Relaxed crystal structures

Li4FeNiSi6 (P-3m1), relaxed in r2SCAN:
{"group": "P-3m1", "cell": {"a": 4.96, "c": 7.504}, "sites": [["Fe", "1a", 0, 0, 0], ["Ni", "1b", 0, 0, 0.5], ["Si", "6i", 0.1681, 0.8319, 0.2491], ["Li", "2d", "1/3", "2/3", 0.5579], ["Li", "2d", "1/3", "2/3", 0.9374]]}

Li4FeNiSi6 (P-3m1), no spin, relaxed in r2SCAN:
{"group": "P-3m1", "cell": {"a": 4.941, "c": 7.478}, "sites": [["Fe", "1a", 0, 0, 0], ["Ni", "1b", 0, 0, 0.5], ["Si", "6i", 0.1673, 0.8327, 0.2466], ["Li", "2d", "1/3", "2/3", 0.5549], ["Li", "2d", "1/3", "2/3", 0.9379]]}

Li2CoSi3 (R-3m), relaxed in r2SCAN:
{"group": "R-3m", "cell": {"a": 4.936, "c": 11.198}, "sites": [["Co", "3a", 0, 0, 0], ["Si", "9d", 0.5, 0, 0.5], ["Li", "6c", 0, 0, 0.3719]]}

Li2NiSi3 (R-3m), relaxed in r2SCAN:
{"group": "R-3m", "cell": {"a": 4.961, "c": 11.358}, "sites": [["Ni", "3a", 0, 0, 0], ["Si", "9d", 0.5, 0, 0.5], ["Li", "6c", 0, 0, 0.3725]]}

Li2CoSi3 (P4332), relaxed in r2SCAN:
{"group": "P4_332", "cell": {"a": 6.797}, "sites": [["Co", "4b", 0.625, 0.625, 0.625], ["Si", "12d", 0.125, 0.3516, 0.8984], ["Li", "8c", -0.0057, -0.0057, -0.0057]]}

Li2CoSi3 (P-6m2), relaxed in r2SCAN:
{"group": "P-6m2", "cell": {"a": 4.987, "c": 3.781}, "sites": [["Co", "1a", 0, 0, 0], ["Si", "3k", 0.1633, 0.8367, 0.5], ["Li", "1c", "1/3", "2/3", 0], ["Li", "1e", "2/3", "1/3", 0]]}
